Relaxed structures from a DFT study of a single Ir adatom at an A step (with a square microfacet), with Si in every second site of its edge, of Ir(111)

They can include metastable forms and reference structures, such as a clean host or a free molecule. Learned potentials proposed many of the starting structures, and made any amorphous part.

A clean slab (Ir78Si2), relaxed in r2SCAN+rVV10 with the first 40 atoms held:
80
Lattice="10.8442 0 0 0 11.1779 0 0 0 24.3" pbc="T T F"
Ir 0 1.315 2
Ir 2.711 1.315 2
Ir 5.422 1.315 2
Ir 8.133 1.315 2
Ir 1.356 10.192 2.465
Ir 4.067 10.192 2.465
Ir 6.778 10.192 2.465
Ir 9.489 10.192 2.465
Ir 0 7.89 2.93
Ir 2.711 7.89 2.93
Ir 5.422 7.89 2.93
Ir 8.133 7.89 2.93
Ir 1.356 5.589 3.395
Ir 4.067 5.589 3.395
Ir 6.778 5.589 3.395
Ir 9.489 5.589 3.395
Ir 0 3.288 3.86
Ir 2.711 3.288 3.86
Ir 5.422 3.288 3.86
Ir 8.133 3.288 3.86
Ir 1.356 0.986 4.325
Ir 4.067 0.986 4.325
Ir 6.778 0.986 4.325
Ir 9.489 0.986 4.325
Ir 0 9.863 4.79
Ir 2.711 9.863 4.79
Ir 5.422 9.863 4.79
Ir 8.133 9.863 4.79
Ir 1.356 7.562 5.255
Ir 4.067 7.562 5.255
Ir 6.778 7.562 5.255
Ir 9.489 7.562 5.255
Ir 0 5.26 5.719
Ir 2.711 5.26 5.719
Ir 5.422 5.26 5.719
Ir 8.133 5.26 5.719
Ir 1.356 2.959 6.184
Ir 4.067 2.959 6.184
Ir 6.778 2.959 6.184
Ir 9.489 2.959 6.184
Ir 2.712 0.665 6.643
Ir 5.421 0.665 6.643
Ir 8.134 0.665 6.643
Ir 10.843 0.665 6.643
Ir 1.356 9.549 7.068
Ir 4.067 9.548 7.073
Ir 6.778 9.549 7.068
Ir 9.489 9.548 7.073
Ir 2.712 7.259 7.556
Ir 5.421 7.259 7.556
Ir 8.134 7.259 7.556
Ir 10.843 7.259 7.556
Ir 1.356 4.944 7.992
Ir 6.778 4.944 7.992
Ir 4.067 4.953 7.994
Ir 9.489 4.953 7.994
Ir 0.004 2.611 8.476
Ir 2.707 2.611 8.476
Ir 5.426 2.611 8.476
Ir 8.129 2.611 8.476
Ir 1.356 0.292 9.03
Ir 4.067 0.325 9.036
Ir 6.778 0.292 9.03
Ir 9.489 0.325 9.036
Ir 0.011 9.215 9.36
Ir 2.7 9.215 9.36
Ir 5.433 9.215 9.36
Ir 8.123 9.215 9.36
Ir 1.356 6.918 9.832
Ir 4.067 6.901 9.844
Ir 6.778 6.918 9.832
Ir 9.489 6.901 9.844
Ir 0.008 4.66 10.271
Ir 2.703 4.66 10.271
Ir 5.43 4.66 10.271
Ir 8.125 4.66 10.271
Si 4.067 2.466 10.589
Si 9.489 2.466 10.589
Ir 1.356 2.4 10.7
Ir 6.778 2.4 10.7

A clean slab (Ir78Si2), relaxed in PBEsol with the first 40 atoms held:
80
Lattice="10.834 0 0 0 11.1674 0 0 0 24.2772" pbc="T T F"
Ir 0 1.314 1.998
Ir 2.708 1.314 1.998
Ir 5.417 1.314 1.998
Ir 8.125 1.314 1.998
Ir 1.354 10.182 2.463
Ir 4.063 10.182 2.463
Ir 6.771 10.182 2.463
Ir 9.48 10.182 2.463
Ir 0 7.883 2.927
Ir 2.708 7.883 2.927
Ir 5.417 7.883 2.927
Ir 8.125 7.883 2.927
Ir 1.354 5.584 3.392
Ir 4.063 5.584 3.392
Ir 6.771 5.584 3.392
Ir 9.48 5.584 3.392
Ir 0 3.284 3.856
Ir 2.708 3.284 3.856
Ir 5.417 3.284 3.856
Ir 8.125 3.284 3.856
Ir 1.354 0.985 4.321
Ir 4.063 0.985 4.321
Ir 6.771 0.985 4.321
Ir 9.48 0.985 4.321
Ir 0 9.854 4.785
Ir 2.708 9.854 4.785
Ir 5.417 9.854 4.785
Ir 8.125 9.854 4.785
Ir 1.354 7.554 5.25
Ir 4.063 7.554 5.25
Ir 6.771 7.554 5.25
Ir 9.48 7.554 5.25
Ir 0 5.255 5.714
Ir 2.708 5.255 5.714
Ir 5.417 5.255 5.714
Ir 8.125 5.255 5.714
Ir 1.354 2.956 6.179
Ir 4.063 2.956 6.179
Ir 6.771 2.956 6.179
Ir 9.48 2.956 6.179
Ir -0.001 0.664 6.637
Ir 2.709 0.664 6.637
Ir 5.416 0.664 6.637
Ir 8.126 0.664 6.637
Ir 1.354 9.54 7.064
Ir 4.063 9.539 7.07
Ir 6.771 9.54 7.064
Ir 9.48 9.539 7.07
Ir -0.001 7.25 7.546
Ir 2.709 7.25 7.546
Ir 5.416 7.25 7.546
Ir 8.126 7.25 7.546
Ir 1.354 4.939 7.985
Ir 4.063 4.945 7.989
Ir 6.771 4.939 7.985
Ir 9.48 4.945 7.989
Ir 0.003 2.61 8.466
Ir 2.705 2.61 8.466
Ir 5.42 2.61 8.466
Ir 8.122 2.61 8.466
Ir 1.354 0.296 9.019
Ir 4.063 0.323 9.015
Ir 6.771 0.296 9.019
Ir 9.48 0.323 9.015
Ir 0.01 9.204 9.351
Ir 2.698 9.204 9.351
Ir 5.427 9.204 9.351
Ir 8.115 9.204 9.351
Ir 1.354 6.914 9.82
Ir 4.063 6.898 9.831
Ir 6.771 6.914 9.82
Ir 9.48 6.898 9.831
Ir 0.009 4.659 10.261
Ir 2.7 4.659 10.261
Ir 5.426 4.659 10.261
Ir 8.117 4.659 10.261
Si 4.063 2.467 10.586
Si 9.48 2.467 10.586
Ir 1.354 2.402 10.688
Ir 6.771 2.402 10.688

A clean slab (Ir78Si2), relaxed in RPBE with the first 40 atoms held:
80
Lattice="10.9924 0 0 0 11.3307 0 0 0 24.6322" pbc="T T F"
Ir 0 1.333 2.027
Ir 2.748 1.333 2.027
Ir 5.496 1.333 2.027
Ir 8.244 1.333 2.027
Ir 1.374 10.331 2.499
Ir 4.122 10.331 2.499
Ir 6.87 10.331 2.499
Ir 9.618 10.331 2.499
Ir 0 7.998 2.97
Ir 2.748 7.998 2.97
Ir 5.496 7.998 2.97
Ir 8.244 7.998 2.97
Ir 1.374 5.665 3.441
Ir 4.122 5.665 3.441
Ir 6.87 5.665 3.441
Ir 9.618 5.665 3.441
Ir 0 3.333 3.913
Ir 2.748 3.333 3.913
Ir 5.496 3.333 3.913
Ir 8.244 3.333 3.913
Ir 1.374 1 4.384
Ir 4.122 1 4.384
Ir 6.87 1 4.384
Ir 9.618 1 4.384
Ir 0 9.998 4.855
Ir 2.748 9.998 4.855
Ir 5.496 9.998 4.855
Ir 8.244 9.998 4.855
Ir 1.374 7.665 5.326
Ir 4.122 7.665 5.326
Ir 6.87 7.665 5.326
Ir 9.618 7.665 5.326
Ir 0 5.332 5.798
Ir 2.748 5.332 5.798
Ir 5.496 5.332 5.798
Ir 8.244 5.332 5.798
Ir 1.374 2.999 6.269
Ir 4.122 2.999 6.269
Ir 6.87 2.999 6.269
Ir 9.618 2.999 6.269
Ir -0.001 0.675 6.729
Ir 2.749 0.675 6.729
Ir 5.495 0.675 6.729
Ir 8.245 0.675 6.729
Ir 1.374 9.68 7.161
Ir 4.122 9.679 7.168
Ir 6.87 9.68 7.161
Ir 9.618 9.679 7.168
Ir -0.001 7.357 7.654
Ir 2.749 7.357 7.654
Ir 5.495 7.357 7.654
Ir 8.245 7.357 7.654
Ir 1.374 5.011 8.098
Ir 4.122 5.018 8.101
Ir 6.87 5.011 8.098
Ir 9.618 5.018 8.101
Ir 0.004 2.643 8.591
Ir 2.744 2.643 8.591
Ir 5.5 2.643 8.591
Ir 8.241 2.643 8.591
Ir 1.374 0.295 9.149
Ir 4.122 0.325 9.149
Ir 6.87 0.295 9.149
Ir 9.618 0.325 9.149
Ir 0.011 9.34 9.483
Ir 2.737 9.34 9.483
Ir 5.508 9.34 9.483
Ir 8.233 9.34 9.483
Ir 1.374 7.018 9.962
Ir 4.122 6.996 9.974
Ir 6.87 7.018 9.962
Ir 9.618 6.996 9.974
Ir 0.009 4.73 10.409
Ir 2.739 4.73 10.409
Ir 5.506 4.73 10.409
Ir 8.235 4.73 10.409
Si 4.122 2.521 10.728
Si 9.618 2.521 10.728
Ir 1.374 2.441 10.847
Ir 6.87 2.441 10.847
